Relaxed surfaces of Al9Te3Sb7 (Cm)

Miller indices refer to the conventional cell with roughly a = 22.5 Å, b = 4.3 Å, c = 24.6 Å, beta = 95.7°. A slab's termination, or an adsorbate's site, needn't be the most stable one. Unless it was free, the lattice is the bulk crystal's, which may come from another functional.

A (001) slab (18 Al, 14 Sb and 6 Te atoms), relaxed in r2SCAN+rVV10 with the first 21 atoms held:
38
Lattice="4.3123 0 0 -2.1562 11.2438 0 0 0 36.1355" pbc="T T F"
Al 0 2.766 13.531
Al 0 10.196 13.718
Al 2.156 6.424 13.782
Sb 0 0.265 14.534
Sb 2.156 3.917 14.605
Sb 0 7.712 14.634
Al 0 0.222 17.205
Al 2.156 3.958 17.245
Al 0 7.72 17.277
Sb 2.156 1.46 18.148
Sb 0 5.216 18.167
Sb 2.156 8.981 18.167
Al 2.156 1.467 20.801
Al 0 5.226 20.818
Al 2.156 8.966 20.817
Sb 0 2.725 21.714
Sb 0 10.217 21.722
Sb 2.156 6.473 21.753
Al 0 2.745 24.365
Al 2.156 6.464 24.413
Al 0 10.213 24.365
Te 0 4.91 7.573
Te 2.156 8.944 7.716
Al 0 7.359 7.821
Al 0 5.023 10.219
Al 2.156 8.866 10.443
Te 0 2.568 10.956
Te 0 10.351 11.01
Sb 2.156 6.342 11.124
Sb 0 0.238 25.241
Sb 2.156 3.966 25.303
Sb 0 7.734 25.301
Al 0 0.213 27.888
Al 2.156 4.097 27.989
Al 0 7.596 27.972
Te 2.156 1.468 28.91
Te 2.156 8.987 28.931
Sb 0 5.2 29.126

A (010) slab (90 Al, 70 Sb and 30 Te atoms), relaxed in r2SCAN+rVV10:
190
Lattice="22.4877 0 0 -2.4417 24.512 0 0 0 22.9047" pbc="T T F"
Te 3.054 4.243 6.381
Te 5.555 0.857 6.475
Sb 17.526 4.011 6.779
Sb 7.557 7.501 6.772
Sb 15.07 7.475 6.806
Sb 20.12 10.931 6.801
Sb 5.095 10.997 6.822
Sb 12.594 10.989 6.822
Sb 2.617 14.497 6.817
Sb 10.099 14.536 6.8
Sb 17.63 14.484 6.82
Sb 0.142 17.989 6.809
Sb 15.136 18.004 6.819
Sb 7.639 18.143 6.848
Sb 0.107 7.328 6.858
Sb 5.17 21.705 6.999
Te 10.149 4.037 7.091
Te 12.723 21.593 7.143
Te -2.138 21.77 7.216
Te 20.369 0.659 7.277
Al 5.119 3.194 7.433
Al 2.494 6.461 7.551
Al 17.365 6.477 7.578
Al -0.101 9.856 7.61
Al 14.889 9.944 7.606
Al 7.39 9.984 7.602
Al 19.914 13.426 7.592
Al 4.903 13.485 7.619
Al 12.385 13.48 7.605
Al 2.421 16.975 7.629
Al 9.91 17.023 7.612
Al 17.424 16.978 7.617
Al 19.726 3.071 7.715
Al 9.804 6.508 7.659
Al 14.946 20.451 7.721
Al -0.087 20.385 7.764
Al 7.44 20.575 7.799
Al 4.98 24.224 7.757
Al 18.767 0.064 9.242
Te 16.291 0.616 9.196
Al 16.42 3.212 9.162
Te 13.931 3.95 9.177
Al 14.137 6.497 9.155
Al 21.516 6.649 9.235
Al 6.586 6.811 9.179
Al 11.59 10.207 9.187
Al 19.067 10.231 9.18
Al 4.063 10.254 9.189
Al 1.563 13.751 9.178
Al 9.075 13.778 9.164
Al 16.57 13.758 9.183
Al -0.951 17.288 9.174
Al 14.089 17.299 9.187
Al 6.567 17.351 9.182
Al 9.021 3.378 9.294
Te 21.625 3.98 9.335
Sb 11.613 7.532 9.259
Sb 4.053 7.591 9.328
Sb 19.027 7.583 9.295
Sb 1.536 11.085 9.274
Sb 9.07 11.118 9.267
Sb 16.547 11.105 9.289
Sb -0.949 14.63 9.279
Sb 14.049 14.641 9.28
Sb 6.56 14.681 9.278
Sb 11.552 18.136 9.317
Sb 4.039 18.205 9.295
Sb 19.04 18.206 9.294
Al 11.617 20.768 9.305
Al 4.008 20.868 9.256
Al 19.053 20.87 9.273
Te 1.485 21.848 9.325
Sb 16.547 21.841 9.287
Te 9.219 0.693 9.384
Sb 6.509 4.162 9.399
Te 9.129 21.89 9.361
Te 5.197 0.6 11.452
Te 20.239 0.604 11.452
Al 5.109 3.224 11.452
Al 20.126 3.256 11.452
Te 2.641 3.963 11.452
Te 10.447 4.036 11.452
Sb 17.63 4.057 11.452
Al 2.8 6.549 11.452
Al 10.323 6.732 11.452
Al 17.722 6.694 11.452
Sb 0.285 7.494 11.452
Sb 15.185 7.51 11.452
Sb 7.794 7.6 11.452
Al 0.28 10.173 11.452
Al 15.281 10.162 11.452
Al 7.804 10.264 11.452
Sb 5.263 11.096 11.452
Sb 12.761 11.07 11.452
Sb 20.251 11.072 11.452
Al 12.79 13.73 11.452
Al 20.269 13.736 11.452
Al 5.294 13.768 11.452
Sb 2.752 14.588 11.452
Sb 10.246 14.565 11.452
Sb 17.742 14.614 11.452
Al 10.281 17.211 11.452
Al 2.784 17.253 11.452
Al 17.773 17.278 11.452
Sb 0.253 18.111 11.452
Sb 7.771 18.165 11.452
Sb 15.249 18.182 11.452
Al 0.258 20.756 11.452
Al 7.819 20.824 11.452
Al 15.292 20.861 11.452
Te -2.176 21.845 11.452
Sb 5.276 21.763 11.452
Te 12.759 21.868 11.452
Al 5.224 24.465 11.452
Te 9.219 0.693 13.52
Sb 6.509 4.162 13.505
Te 9.129 21.89 13.544
Al 9.021 3.378 13.611
Te 21.625 3.98 13.57
Sb 11.613 7.532 13.646
Sb 4.053 7.591 13.576
Sb 19.027 7.583 13.61
Sb 1.536 11.085 13.631
Sb 9.07 11.118 13.637
Sb 16.547 11.105 13.616
Sb -0.949 14.63 13.626
Sb 14.049 14.641 13.625
Sb 6.56 14.681 13.627
Sb 11.552 18.136 13.588
Sb 4.039 18.205 13.609
Sb 19.04 18.206 13.611
Al 11.617 20.768 13.599
Al 4.008 20.868 13.649
Al 19.053 20.87 13.632
Te 1.485 21.848 13.58
Sb 16.547 21.841 13.617
Al 18.767 0.064 13.663
Te 16.291 0.616 13.709
Al 16.42 3.212 13.742
Te 13.931 3.95 13.727
Al 14.137 6.497 13.749
Al 21.516 6.649 13.669
Al 6.586 6.811 13.726
Al 11.59 10.207 13.718
Al 19.067 10.231 13.725
Al 4.063 10.254 13.716
Al 1.563 13.751 13.727
Al 9.075 13.778 13.741
Al 16.57 13.758 13.722
Al -0.951 17.288 13.731
Al 14.089 17.299 13.718
Al 6.567 17.351 13.723
Al -0.087 20.385 15.141
Al 7.44 20.575 15.106
Al 4.98 24.224 15.148
Al 19.726 3.071 15.19
Al 9.804 6.508 15.246
Al 14.946 20.451 15.184
Al 17.365 6.477 15.327
Al -0.101 9.856 15.295
Al 14.889 9.944 15.298
Al 7.39 9.984 15.303
Al 19.914 13.426 15.313
Al 4.903 13.485 15.286
Al 12.385 13.48 15.299
Al 2.421 16.975 15.276
Al 9.91 17.023 15.293
Al 17.424 16.978 15.287
Al 2.494 6.461 15.354
Al 5.119 3.194 15.471
Te 20.369 0.659 15.628
Te -2.138 21.77 15.689
Te 10.149 4.037 15.814
Te 12.723 21.593 15.762
Sb 5.17 21.705 15.906
Sb 0.107 7.328 16.047
Sb 17.526 4.011 16.126
Sb 7.557 7.501 16.132
Sb 15.07 7.475 16.099
Sb 20.12 10.931 16.104
Sb 5.095 10.997 16.083
Sb 12.594 10.989 16.083
Sb 2.617 14.497 16.087
Sb 10.099 14.536 16.104
Sb 17.63 14.484 16.085
Sb 0.142 17.989 16.096
Sb 15.136 18.004 16.086
Sb 7.639 18.143 16.057
Te 5.555 0.857 16.429
Te 3.054 4.243 16.524

A (100) slab (36 Al, 28 Sb and 12 Te atoms), relaxed in r2SCAN+rVV10 with the first 32 atoms held:
76
Lattice="8.6247 0 0 0 24.6333 0 0 0 25.4685" pbc="T T F"
Sb 2.156 4.704 10.856
Sb 6.469 4.704 10.856
Al 2.156 2.055 11.114
Al 6.469 2.055 11.114
Sb 0 11.95 11.393
Sb 4.312 11.95 11.393
Al 0 9.313 11.666
Al 4.312 9.313 11.666
Sb 2.156 19.042 11.814
Sb 6.469 19.042 11.814
Al 2.156 16.434 12.16
Al 6.469 16.434 12.16
Sb 0 1.225 12.47
Sb 4.312 1.225 12.47
Al 0 23.149 12.567
Al 4.312 23.149 12.567
Sb 2.156 8.507 12.999
Sb 6.469 8.507 12.999
Al 2.156 5.858 13.254
Al 6.469 5.858 13.254
Sb 0 15.713 13.527
Sb 4.312 15.713 13.527
Al 0 13.084 13.797
Al 4.312 13.084 13.797
Al 2.156 20.036 14.224
Al 6.469 20.036 14.224
Te 2.156 22.7 14.167
Te 6.469 22.7 14.167
Sb 0 5.082 14.607
Sb 4.312 5.082 14.607
Al 0 2.449 14.872
Al 4.312 2.449 14.872
Sb 8.596 4.877 6.778
Sb 2.849 11.634 7.447
Sb 5.777 11.633 7.448
Al 8.612 2.66 7.913
Te 4.303 18.869 8.038
Te 8.615 18.867 8.039
Al 4.319 2.902 8.292
Al 2.27 9.279 8.402
Al 6.357 9.278 8.403
Te 2.195 1.163 8.579
Te 6.421 1.159 8.563
Al 0.004 16.564 8.977
Al 4.314 16.562 8.968
Sb 4.312 7.883 9.239
Sb 0.002 8.179 9.211
Al 0.003 5.407 9.335
Al 4.311 5.219 9.444
Sb 2.159 15.245 9.706
Sb 6.472 15.247 9.706
Al 2.2 12.541 9.935
Al 6.424 12.542 9.935
Te 4.319 22.422 10.14
Te 8.622 22.432 10.136
Al 0.001 19.873 10.463
Al 4.311 19.867 10.464
Sb 2.183 12.156 15.102
Sb 6.442 12.192 15.105
Al 2.149 9.432 15.535
Al 6.484 9.498 15.537
Te 0 19.503 15.723
Te 4.313 19.47 15.714
Al 0.006 16.815 16.046
Al 4.317 16.756 15.993
Te 2.155 1.787 16.231
Te 6.469 2.224 16.525
Al 4.865 6.457 16.732
Al 8.078 6.452 16.74
Al 1.306 14.044 16.739
Al 7.345 14.055 16.756
Sb 4.327 8.987 17.067
Sb 8.619 8.976 17.086
Sb 2.197 16.336 17.52
Sb 6.438 16.344 17.523
Sb 6.47 4.754 18.056
